Relaxed structures from a DFT study of these cases:
- Al on Ir's site in Al3Ir (P63/mmc)
- Ir vacancy in Al3Ir (P63/mmc)
- Ir on Al's site in Al3Ir (P63/mmc)
- Al vacancy in Al3Ir (P63/mmc)
- interstitial Al in Al3Ir (P63/mmc)
- interstitial Ir in Al3Ir (P63/mmc)

They can include metastable forms and reference structures, such as a clean host or a free molecule. Learned potentials proposed many of the starting structures, and made any amorphous part.

A periodic cell (Al145Ir48), relaxed in r2SCAN:
193
Lattice="0 14.7977 0 -12.8152 -7.3988 0 0 0 15.4916" pbc="T T T"
Al -3.349 0.655 0.549
Al -0.923 0.655 0.549
Al -8.534 -2.521 0.627
Al -12.749 -2.363 0.635
Al -4.386 -1.813 0.602
Al -6.018 1.006 0.568
Al -10.794 1.29 0.597
Al -8.552 4.878 0.627
Al -4.338 5.036 0.635
Al -12.701 5.586 0.602
Al -11.069 8.404 0.568
Al -2.136 8.535 0.632
Al -6.293 8.689 0.597
Al -2.136 3.56 1.229
Al -2.136 11.126 1.311
Al -8.588 0.081 1.779
Al -8.499 7.48 1.779
Al -10.608 -3.698 1.91
Ir -10.664 -1.225 1.913
Ir -6.518 -1.192 1.91
Ir -2.136 -1.213 1.931
Al -6.479 3.7 1.91
Al -10.804 3.755 1.927
Ir -2.136 6.104 1.94
Ir -10.568 6.206 1.91
Ir -6.423 6.174 1.913
Al -6.282 11.154 1.927
Ir -12.715 -4.905 1.956
Ir -8.412 -4.857 1.974
Ir -8.675 2.542 1.974
Ir -4.372 2.494 1.956
Ir -4.247 9.76 2.019
Ir -0.024 9.76 2.019
Al -4.255 7.34 2.057
Al -0.017 7.34 2.057
Al -4.352 -0.043 2.843
Al -12.734 7.356 2.843
Al -2.136 1.502 3.069
Al -8.514 -2.388 3.247
Al -10.665 1.233 3.242
Al -6.598 1.287 3.213
Al -4.117 4.794 3.236
Al -0.155 4.794 3.236
Al -8.573 5.011 3.247
Al -6.422 8.632 3.242
Al -10.489 8.686 3.213
Al -4.012 12.093 3.205
Al -0.259 12.093 3.205
Al -2.136 8.786 3.257
Al -10.753 -1.268 4.45
Al -6.297 -1.273 4.424
Al -2.136 -1.055 4.425
Al -10.79 6.126 4.424
Al -6.334 6.131 4.45
Al -12.75 -5.026 4.472
Al -8.493 -4.863 4.508
Al -12.771 2.397 4.547
Al -4.337 2.373 4.472
Al -8.594 2.536 4.508
Al -2.136 6.239 4.474
Al -4.316 9.796 4.547
Al -4.285 -0.02 5.572
Al -12.801 7.379 5.572
Al -8.549 -0.018 5.721
Al -2.136 3.707 5.708
Al -8.538 7.381 5.721
Al -2.136 11.103 5.718
Al -10.688 -3.693 5.824
Ir -8.554 -2.476 5.814
Ir -10.683 1.22 5.822
Ir -6.473 1.268 5.83
Ir -2.136 1.279 5.837
Al -6.399 3.705 5.824
Ir -12.801 4.855 5.827
Ir -8.533 4.923 5.814
Ir -4.271 4.943 5.813
Ir -0.001 4.943 5.813
Ir -6.404 8.619 5.822
Ir -2.136 8.617 5.846
Ir -10.613 8.666 5.83
Ir -4.286 12.254 5.827
Al -6.418 -3.707 5.858
Al -10.669 3.692 5.858
Al -4.271 7.39 5.871
Al -0.001 7.39 5.871
Al -10.643 -1.228 7.107
Al -6.389 -1.189 7.071
Al -2.136 -1.225 7.057
Al -8.534 2.426 7.129
Al -4.238 2.428 7.097
Al -0.034 2.428 7.097
Al -2.136 6.111 7.126
Al -10.697 6.21 7.071
Al -6.444 6.17 7.107
Al -8.553 9.825 7.129
Al -4.226 9.889 7.157
Al -0.045 9.889 7.157
Al -10.701 -6.16 8.361
Al -12.791 -2.478 8.361
Al -8.514 -2.477 8.352
Al -4.274 -2.435 8.359
Al -10.706 1.233 8.365
Al -6.386 1.239 8.361
Al -2.136 1.203 8.365
Al -8.572 4.922 8.352
Al -4.296 4.921 8.361
Al -12.813 4.964 8.359
Al -6.381 8.632 8.365
Al -2.136 8.583 8.392
Al -8.544 0.01 9.644
Al -8.542 7.408 9.644
Al -2.136 11.083 9.648
Ir -12.81 -4.94 9.69
Ir -8.528 -4.922 9.68
Al -10.669 -3.696 9.686
Ir -10.673 -1.232 9.665
Ir -6.406 -1.226 9.654
Al -4.271 -0.004 9.71
Ir -8.559 2.477 9.68
Ir -4.276 2.459 9.69
Al -10.695 3.706 9.692
Al -6.418 3.703 9.686
Al -2.136 3.681 9.657
Ir -2.136 6.139 9.692
Ir -10.681 6.173 9.654
Ir -6.414 6.167 9.665
Al -4.269 7.379 9.721
Al -0.002 7.379 9.721
Ir -4.268 9.848 9.711
Ir -0.004 9.848 9.711
Al -6.392 11.105 9.693
Ir -2.136 13.559 9.68
Al -0.001 14.793 9.71
Al -10.659 -6.154 10.993
Al -8.54 -2.439 10.993
Al -10.678 1.246 10.996
Al -6.428 1.245 10.993
Al -2.136 1.243 11.023
Al -4.247 4.894 11.008
Al -0.024 4.894 11.008
Al -8.547 4.96 10.993
Al -6.409 8.645 10.996
Al -2.136 8.642 11.03
Al -4.226 12.29 11.006
Al -0.046 12.29 11.006
Al -10.73 -1.226 12.222
Al -6.331 -1.24 12.212
Al -10.756 6.159 12.212
Al -6.357 6.172 12.222
Al -8.53 -4.903 12.252
Al -2.136 -1.18 12.267
Al -4.248 2.409 12.275
Al -0.023 2.409 12.275
Al -12.813 2.452 12.318
Al -8.557 2.496 12.252
Al -2.136 6.157 12.276
Al -4.274 9.851 12.318
Al -8.555 -0.007 13.432
Al -8.532 7.392 13.432
Al -10.655 -3.69 13.524
Ir -8.535 -2.457 13.537
Ir -4.328 -2.496 13.528
Ir -12.751 -2.407 13.537
Ir -10.648 1.211 13.526
Ir -6.477 1.256 13.512
Al -6.431 3.709 13.525
Ir -12.759 4.903 13.528
Ir -8.552 4.941 13.537
Ir -4.336 4.992 13.537
Ir -6.439 8.61 13.527
Ir -2.136 8.571 13.549
Ir -10.61 8.655 13.512
Al -12.801 0.047 13.648
Ir -2.136 1.224 13.562
Al -10.659 3.657 13.609
Al -4.286 7.446 13.648
Al -6.428 11.056 13.609
Al -2.136 11.059 13.645
Al -4.325 -0.001 13.788
Al -2.136 3.725 13.796
Al -12.762 7.398 13.788
Al -6.576 -1.251 14.806
Al -10.511 6.147 14.806
Al -2.136 13.334 14.825
Al -12.813 -4.694 14.867
Al -10.618 -1.201 14.857
Al -8.465 2.354 14.934
Al -4.274 2.705 14.867
Al -2.136 6.128 14.9
Al -6.468 6.198 14.857
Al -8.622 9.752 14.934
Al -4.141 10.106 15.023
Al -0.13 10.106 15.024

A periodic cell (Al145Ir48), relaxed in r2SCAN:
193
Lattice="0 14.7977 0 -12.8152 -7.3988 0 0 0 15.4916" pbc="T T T"
Al -10.74 -6.182 0.646
Al -8.613 -2.426 0.621
Al -10.525 1.299 0.635
Al -6.411 1.25 0.61
Al -2.073 1.273 0.643
Al -4.151 4.925 0.638
Al -6.416 8.64 0.615
Al -2.293 8.7 0.626
Al -4.272 12.323 0.647
Al 0 12.334 0.607
Al -8.534 4.933 0.652
Al -0.038 4.772 0.806
Al -0.002 7.477 1.022
Ir -12.805 -5.066 1.852
Al -6.426 -3.649 1.921
Ir -10.644 -1.152 1.891
Ir -6.439 -1.197 1.936
Al -4.282 -0.005 1.889
Ir -12.812 2.53 1.935
Ir -8.435 2.512 1.861
Ir -4.284 2.468 1.931
Al -6.375 3.757 1.921
Ir -10.628 6.08 1.922
Ir -6.394 6.208 1.947
Ir -2.179 6.245 1.896
Al -8.554 7.397 1.93
Ir -8.518 9.868 1.937
Ir -4.365 9.907 1.866
Ir -2.197 13.489 1.929
Al -8.549 0.068 2.033
Al -10.619 3.634 1.993
Al -4.276 7.458 2.02
Al -2.187 11.04 1.991
Al -10.678 -3.631 2.177
Al -0.001 14.697 2.192
Al -2.068 3.772 2.403
Al -8.493 -2.474 3.242
Al -6.402 1.252 3.24
Al -2.283 1.27 3.231
Al -12.809 4.819 3.189
Al -6.408 8.644 3.247
Al -10.576 -6.026 3.253
Al -4.181 -2.412 3.333
Al -11.177 0.965 3.295
Al -4.314 4.929 3.251
Al -8.635 4.987 3.338
Al -0.025 6.184 3.269
Al -1.664 8.402 3.275
Al -12.63 -3.701 3.87
Al -8.636 2.409 4.403
Al -11.176 6.431 4.447
Al -4.181 9.808 4.408
Al -10.576 -1.376 4.488
Al -6.408 -1.248 4.494
Al -0.025 1.211 4.472
Al -4.314 2.466 4.49
Al -6.402 6.143 4.501
Al -2.283 6.126 4.51
Al -8.494 9.869 4.498
Al -1.665 13.791 4.466
Al -12.809 2.577 4.552
Al -2.068 3.624 5.338
Al -0.001 7.496 5.548
Al -10.678 -3.771 5.564
Al -4.276 -0.062 5.721
Al -10.619 3.762 5.748
Al -8.549 7.327 5.707
Ir -8.519 -2.472 5.803
Al -8.554 -0.001 5.811
Ir -6.394 1.187 5.794
Ir -2.179 1.15 5.845
Ir -10.628 1.315 5.819
Al -6.375 3.639 5.82
Ir -12.812 4.866 5.805
Ir -4.284 4.928 5.81
Ir -10.644 8.548 5.849
Ir -6.439 8.592 5.805
Ir -2.197 8.704 5.812
Al -6.426 11.045 5.819
Al -2.187 11.153 5.75
Ir -4.365 -2.511 5.875
Ir -12.805 -2.336 5.889
Ir -8.435 4.884 5.88
Al -4.282 7.401 5.852
Al -0.002 14.716 6.719
Al -0.038 2.624 6.935
Al -2.293 -1.304 7.115
Al -10.741 -1.22 7.095
Al -6.416 -1.245 7.126
Al -8.534 2.463 7.089
Al -4.151 2.471 7.102
Al -10.525 6.097 7.107
Al -6.411 6.145 7.131
Al -2.073 6.123 7.098
Al -8.612 9.822 7.12
Al -4.272 9.87 7.093
Al 0 9.86 7.134
Al -10.782 -6.184 8.337
Al -8.565 -2.476 8.344
Al -10.665 1.237 8.345
Al -2.047 1.201 8.339
Al -6.38 1.255 8.334
Al -4.256 4.933 8.349
Al -12.812 4.964 8.33
Al -6.41 8.64 8.348
Al -2.147 8.613 8.338
Al -12.801 -2.47 8.387
Al -8.497 4.886 8.404
Al -4.326 12.291 8.403
Al 0 14.76 9.437
Ir -8.539 -4.927 9.681
Al -10.674 -3.709 9.668
Al -6.423 -3.697 9.707
Ir -10.673 -1.235 9.686
Ir -6.413 -1.232 9.691
Al -12.812 -0.011 9.678
Al -8.538 0 9.662
Al -4.272 0.008 9.657
Ir -12.813 2.441 9.693
Ir -8.523 2.458 9.674
Ir -4.272 2.473 9.675
Ir 0 2.509 9.677
Al -10.677 3.678 9.68
Al -6.39 3.702 9.707
Al -2.138 3.692 9.656
Ir -10.613 6.116 9.716
Ir -6.399 6.168 9.696
Ir -2.137 6.164 9.688
Al -8.543 7.407 9.652
Al -4.271 7.398 9.678
Ir -4.291 9.856 9.675
Al -2.136 11.073 9.668
Ir -2.202 13.513 9.717
Al -8.571 -2.454 11
Al -4.264 -2.457 11.013
Al -10.68 1.23 10.985
Al -6.401 1.225 10.983
Al -2.09 1.196 10.965
Al -8.545 4.944 11.014
Al -4.241 4.942 11.004
Al -0.001 4.921 11.01
Al -10.722 8.593 10.964
Al -6.415 8.625 10.991
Al -2.13 8.632 10.982
Al 0 12.354 10.972
Al -8.571 -4.947 12.233
Al -6.415 -1.229 12.242
Al -8.545 2.452 12.218
Al -4.241 2.454 12.228
Al -0.001 2.474 12.223
Al -10.68 6.165 12.248
Al -6.401 6.17 12.25
Al -4.264 9.853 12.219
Al -10.722 -1.197 12.268
Al -2.09 6.2 12.268
Al 0 9.839 12.261
Al -2.129 13.562 12.25
Al -6.423 -3.705 13.525
Ir -6.399 1.228 13.537
Ir -2.137 1.232 13.545
Ir -10.613 1.28 13.516
Al -6.39 3.694 13.525
Ir -12.813 4.955 13.539
Ir -10.673 8.631 13.547
Ir -6.413 8.628 13.542
Ir -2.202 8.68 13.515
Al -12.812 -7.391 13.554
Al -10.674 -3.693 13.564
Ir -8.539 -2.475 13.552
Ir -4.291 -2.461 13.558
Al -8.543 -0.011 13.581
Al -4.271 -0.002 13.555
Al -10.677 3.718 13.553
Al -2.138 3.704 13.577
Ir -8.523 4.937 13.558
Ir -4.272 4.922 13.557
Ir 0 4.887 13.556
Al -8.538 7.396 13.57
Al -4.272 7.388 13.576
Al -2.136 11.12 13.564
Al 0 7.433 13.795
Al -12.801 -4.932 14.846
Al -8.497 2.51 14.828
Al -4.326 9.902 14.829
Al -8.564 -4.926 14.889
Al -10.781 -1.217 14.896
Al -6.41 -1.244 14.884
Al -2.147 -1.217 14.895
Al -12.812 2.432 14.903
Al -4.256 2.463 14.883
Al -6.38 6.141 14.899
Al -10.665 6.159 14.887
Al -2.047 6.195 14.893

A periodic cell (Al144Ir49), relaxed in r2SCAN:
193
Lattice="0 14.7977 0 -12.8152 -7.3988 0 0 0 15.4916" pbc="T T T"
Ir -12.797 -7.389 0.397
Al -12.776 -2.479 0.587
Al -8.536 -2.457 0.621
Al -4.235 -2.445 0.598
Al -10.678 1.214 0.596
Al -6.421 1.233 0.633
Al -2.188 1.231 0.578
Al -4.288 4.943 0.596
Al -8.535 4.973 0.587
Al -6.396 8.634 0.621
Al -2.143 8.62 0.633
Al -0.028 12.287 0.578
Al -10.633 -6.139 0.672
Al -10.679 3.711 1.575
Al -2.126 3.694 1.575
Al -10.661 -3.687 1.921
Al -6.379 -3.683 1.949
Ir -10.658 -1.234 1.922
Ir -6.404 -1.227 1.935
Al -4.267 0.008 1.895
Ir -8.524 2.458 1.949
Ir -6.398 6.184 1.922
Ir -2.133 6.187 1.949
Al -8.524 7.408 1.921
Ir -4.265 9.865 1.935
Al -2.127 11.098 1.895
Ir -12.772 -4.89 2.032
Ir -8.505 -4.91 1.951
Ir -2.179 -1.258 1.975
Al -12.8 -0.029 1.966
Al -8.542 0.004 1.953
Ir -4.321 2.475 1.953
Al -6.425 3.728 1.966
Ir -10.621 6.182 2.032
Al -4.267 7.398 1.953
Ir -0.017 9.819 1.953
Al -0.01 -0.006 2.827
Al -4.22 -2.436 3.244
Al -10.669 1.316 3.226
Al -8.637 4.91 3.227
Al -4.195 4.9 3.226
Al -0.066 4.863 3.227
Al -10.584 -6.111 3.324
Al -8.547 -2.455 3.257
Al -6.4 1.228 3.252
Al -2.224 1.387 3.266
Al -12.726 4.779 3.266
Al -6.399 8.623 3.257
Al -2.136 8.641 3.252
Al -12.809 -4.964 4.505
Al -8.495 -4.904 4.519
Al -10.717 -1.215 4.462
Al -6.394 -1.245 4.487
Al -2.05 -1.183 4.451
Al -8.525 2.47 4.491
Al -4.319 2.487 4.515
Al -6.411 6.124 4.462
Al -10.704 6.187 4.505
Al -2.123 6.18 4.491
Al -0.005 9.814 4.515
Al -4.275 9.883 4.487
Al -12.809 -7.395 5.57
Al -10.679 -3.684 5.808
Al -6.401 -3.695 5.84
Ir -8.532 -2.463 5.815
Ir -4.279 -2.47 5.801
Al -8.545 -0.003 5.791
Al -4.269 -0.008 5.795
Ir -10.678 1.226 5.804
Ir -6.413 1.233 5.815
Ir -2.189 1.275 5.85
Al -10.666 3.693 5.797
Al -6.41 3.7 5.839
Al -2.134 3.714 5.797
Ir -12.805 4.866 5.85
Ir -8.535 4.925 5.803
Ir -4.278 4.938 5.804
Ir -0.002 4.944 5.803
Al -8.53 7.391 5.808
Al -4.276 7.399 5.791
Al -0.001 7.397 5.839
Ir -6.399 8.64 5.815
Ir -2.139 8.627 5.815
Al -2.141 11.104 5.795
Ir -10.619 -6.131 5.878
Al -12.813 -4.998 7.114
Al -8.548 -4.935 7.139
Al -10.674 -1.233 7.116
Al -6.407 -1.226 7.127
Al -2.08 -1.201 7.08
Al -8.544 2.464 7.131
Al -4.267 2.463 7.131
Al -10.735 6.2 7.114
Al -6.405 6.17 7.116
Al -2.138 6.166 7.131
Al -4.265 9.862 7.127
Al 0 9.871 7.131
Al -4.235 -2.445 8.347
Al -10.66 -6.154 8.393
Al -12.812 -2.505 8.351
Al -8.548 -2.462 8.37
Al -10.676 1.233 8.363
Al -6.408 1.229 8.378
Al -2.157 1.239 8.36
Al -4.271 4.935 8.363
Al -8.575 4.954 8.351
Al -6.406 8.626 8.37
Al -2.139 8.633 8.378
Al -0.006 12.311 8.36
Ir -2.144 -1.238 9.642
Al -0.004 -0.002 9.627
Ir -8.532 -4.926 9.685
Al -10.675 -3.708 9.713
Al -6.398 -3.694 9.653
Ir -10.673 -1.24 9.679
Ir -6.407 -1.229 9.682
Al -8.54 0.003 9.7
Al -4.279 0.007 9.704
Ir -12.813 2.451 9.679
Ir -8.553 2.468 9.689
Ir -4.284 2.476 9.679
Ir -0.005 2.469 9.672
Al -10.685 3.696 9.706
Al -6.42 3.708 9.65
Al -2.142 3.696 9.706
Ir -10.68 6.16 9.672
Ir -6.41 6.175 9.679
Ir -2.139 6.156 9.689
Al -8.549 7.407 9.713
Al -4.268 7.4 9.7
Al 0.001 7.383 9.65
Ir -4.268 9.864 9.682
Al -2.133 11.088 9.704
Al -10.749 -6.206 11.014
Al -8.521 -2.479 11.01
Al -4.291 -2.477 10.987
Al -12.809 -2.447 10.987
Al -10.7 1.211 11.001
Al -2.111 1.209 10.956
Al -6.415 1.288 11.032
Al -8.524 4.928 10.987
Al -4.301 4.926 11.001
Al -2.093 8.598 11.032
Al -6.407 8.658 11.01
Al -0.009 12.365 10.956
Al -8.588 -4.958 12.237
Al -10.672 -1.252 12.237
Al -6.397 -1.208 12.238
Al -2.165 -1.25 12.213
Al -6.42 6.182 12.237
Al -4.244 9.862 12.238
Al -12.757 2.537 12.25
Al -8.637 2.502 12.265
Al -4.182 2.481 12.25
Al -0.078 2.534 12.259
Al -10.66 6.064 12.259
Al -2.151 6.067 12.265
Al -12.81 -7.396 13.386
Ir -2.193 1.233 13.421
Ir -0.029 12.281 13.421
Ir -10.619 -6.131 13.498
Al -6.431 -3.713 13.509
Ir -4.314 -2.491 13.534
Ir -12.799 -2.42 13.527
Al -8.544 0.004 13.548
Ir -10.681 1.211 13.547
Al -6.396 3.674 13.49
Ir -8.495 4.924 13.527
Ir -4.291 4.942 13.547
Al -4.269 7.396 13.548
Al -0.016 7.422 13.49
Al -10.698 -3.696 13.597
Ir -8.553 -2.463 13.563
Al -4.272 -0.018 13.604
Ir -6.412 1.214 13.575
Al -8.55 7.381 13.597
Ir -6.41 8.622 13.563
Ir -2.154 8.638 13.575
Al -2.152 11.107 13.604
Al -10.688 3.719 13.918
Al -2.123 3.682 13.918
Al -2.086 -1.205 14.849
Al -12.799 -4.984 14.916
Al -8.537 -4.929 14.873
Al -10.682 -1.217 14.857
Al -6.411 -1.248 14.873
Al -8.517 2.474 14.895
Al -4.319 2.46 14.882
Al -10.715 6.205 14.916
Al -6.395 6.156 14.857
Al -2.116 6.185 14.895
Al -0.029 9.828 14.882
Al -4.286 9.869 14.873

A periodic cell (Al144Ir49), relaxed in r2SCAN:
193
Lattice="0 14.7977 0 -12.8152 -7.3988 0 0 0 15.4916" pbc="T T T"
Ir 0 0 0
Al -8.532 -2.462 0.62
Al -4.256 -2.457 0.602
Al -10.682 1.221 0.62
Al -6.417 1.241 0.62
Al -8.559 4.941 0.602
Al -4.283 4.936 0.62
Al 0 4.915 0.602
Al -6.398 8.64 0.62
Al -2.133 8.62 0.62
Al -10.681 -6.167 0.657
Al -2.134 1.232 0.657
Al 0 12.333 0.657
Al -10.666 -3.703 1.88
Ir -10.673 -1.235 1.931
Ir -6.409 -1.227 1.931
Al -8.543 0 1.946
Al -4.276 0.013 1.88
Ir -8.548 2.462 1.931
Al -10.689 3.689 1.88
Al -2.15 3.696 1.88
Ir -6.406 6.172 1.931
Ir -2.142 6.164 1.931
Al -8.539 7.412 1.88
Al -4.272 7.399 1.946
Ir -4.267 9.861 1.931
Al -2.126 11.088 1.88
Ir -8.507 -4.912 1.955
Al -6.386 -3.687 1.954
Ir -2.197 -1.268 1.973
Ir -4.308 2.487 1.955
Ir 0 2.537 1.973
Al -6.429 3.712 1.954
Ir -10.618 6.13 1.973
Al 0 7.374 1.954
Ir 0 9.824 1.955
Al 0 0 2.557
Al -4.246 -2.452 3.237
Al -8.569 4.947 3.237
Al 0 4.903 3.237
Al -10.609 -6.125 3.31
Al -8.559 -2.469 3.254
Al -10.674 1.248 3.254
Al -6.397 1.222 3.254
Al -2.206 1.274 3.31
Al -4.257 4.929 3.254
Al -6.418 8.62 3.254
Al -2.141 8.647 3.254
Al 0 12.25 3.31
Al -8.512 -4.914 4.52
Al -6.404 -1.251 4.486
Al -10.696 -1.227 4.486
Al -2.126 -1.227 4.469
Al -8.53 2.478 4.486
Al -4.304 2.485 4.52
Al 0 2.454 4.469
Al -6.411 6.148 4.486
Al -10.69 6.172 4.469
Al -2.119 6.172 4.486
Al 0 9.828 4.52
Al -4.285 9.877 4.486
Al 0 0 5.454
Al -10.686 -3.692 5.803
Al -6.415 -3.704 5.843
Ir -8.545 -2.462 5.809
Ir -4.286 -2.474 5.795
Al -8.543 0 5.796
Al -4.274 -0.01 5.803
Ir -10.675 1.232 5.809
Ir -6.411 1.23 5.809
Al -10.67 3.702 5.803
Al -6.4 3.695 5.843
Al -2.129 3.707 5.803
Ir -8.53 4.925 5.795
Ir -4.271 4.937 5.809
Ir 0 4.949 5.795
Al -8.541 7.389 5.803
Al -4.272 7.399 5.796
Al 0 7.408 5.843
Ir -6.404 8.629 5.809
Ir -2.14 8.631 5.809
Al -2.146 11.101 5.803
Ir -10.641 -6.144 5.856
Ir -2.174 1.255 5.856
Ir 0 12.287 5.856
Al -10.678 -1.233 7.126
Al -6.408 -1.232 7.126
Al -2.069 -1.194 7.089
Al 0 2.389 7.089
Al -8.544 2.465 7.126
Al -10.746 6.204 7.089
Al -6.407 6.167 7.126
Al -2.137 6.166 7.126
Al -4.271 9.864 7.126
Al -8.583 -4.955 7.152
Al -4.232 2.443 7.152
Al 0 9.911 7.152
Al -4.232 -2.443 8.34
Al 0 4.887 8.34
Al -8.583 4.955 8.34
Al -10.746 -6.204 8.403
Al -8.544 -2.465 8.366
Al -10.678 1.233 8.366
Al -6.408 1.232 8.366
Al -2.069 1.194 8.403
Al -4.271 4.934 8.366
Al -6.407 8.631 8.366
Al -2.137 8.632 8.366
Al 0 12.409 8.403
Al -6.4 -3.695 9.648
Ir -2.174 -1.255 9.635
Ir 0 2.511 9.635
Al -6.415 3.704 9.648
Ir -10.641 6.144 9.635
Al 0 7.39 9.648
Ir -8.53 -4.925 9.697
Al -10.67 -3.702 9.688
Ir -10.675 -1.232 9.682
Ir -6.411 -1.23 9.682
Al -8.543 0 9.696
Al -4.274 0.01 9.688
Ir -8.545 2.462 9.682
Ir -4.286 2.474 9.697
Al -10.686 3.692 9.688
Al -2.146 3.697 9.688
Ir -6.404 6.169 9.682
Ir -2.14 6.167 9.682
Al -8.541 7.409 9.688
Al -4.272 7.399 9.696
Ir 0 9.849 9.697
Ir -4.271 9.861 9.682
Al -2.129 11.091 9.688
Al 0 0 10.037
Al -10.69 -6.172 11.022
Al -8.53 -2.478 11.006
Al -4.304 -2.485 10.971
Al -10.696 1.227 11.006
Al -2.126 1.227 11.022
Al -6.404 1.251 11.006
Al -8.512 4.914 10.971
Al -4.285 4.921 11.006
Al 0 4.969 10.971
Al -6.411 8.65 11.006
Al -2.119 8.626 11.006
Al 0 12.343 11.022
Al -2.206 -1.274 12.182
Al -10.674 -1.248 12.237
Al -6.397 -1.222 12.237
Al -8.559 2.469 12.237
Al 0 2.548 12.182
Al -10.609 6.125 12.182
Al -6.418 6.177 12.237
Al -2.141 6.151 12.237
Al -4.257 9.868 12.237
Al -8.569 -4.947 12.255
Al -4.246 2.452 12.255
Al 0 9.894 12.255
Al 0 0 12.935
Ir -10.618 -6.13 13.519
Al -6.429 -3.712 13.537
Ir -4.308 -2.487 13.536
Al -8.543 0 13.546
Ir -2.197 1.268 13.519
Al -6.386 3.687 13.537
Ir -8.507 4.912 13.536
Ir 0 4.974 13.536
Al -4.272 7.399 13.546
Al 0 7.424 13.537
Ir 0 12.261 13.519
Al -10.689 -3.689 13.612
Ir -8.548 -2.462 13.56
Al -4.276 -0.013 13.612
Ir -10.673 1.235 13.56
Ir -6.409 1.227 13.56
Al -10.666 3.703 13.612
Al -2.126 3.71 13.612
Ir -4.267 4.937 13.56
Al -8.539 7.385 13.612
Ir -6.406 8.626 13.56
Ir -2.142 8.634 13.56
Al -2.15 11.101 13.612
Al -2.134 -1.232 14.834
Al 0 2.465 14.834
Al -10.681 6.167 14.834
Al -8.559 -4.941 14.89
Al -10.682 -1.221 14.871
Al -6.417 -1.241 14.871
Al -8.532 2.462 14.871
Al -4.256 2.457 14.89
Al -6.398 6.158 14.871
Al -2.133 6.178 14.871
Al -4.283 9.861 14.871
Al 0 9.883 14.89
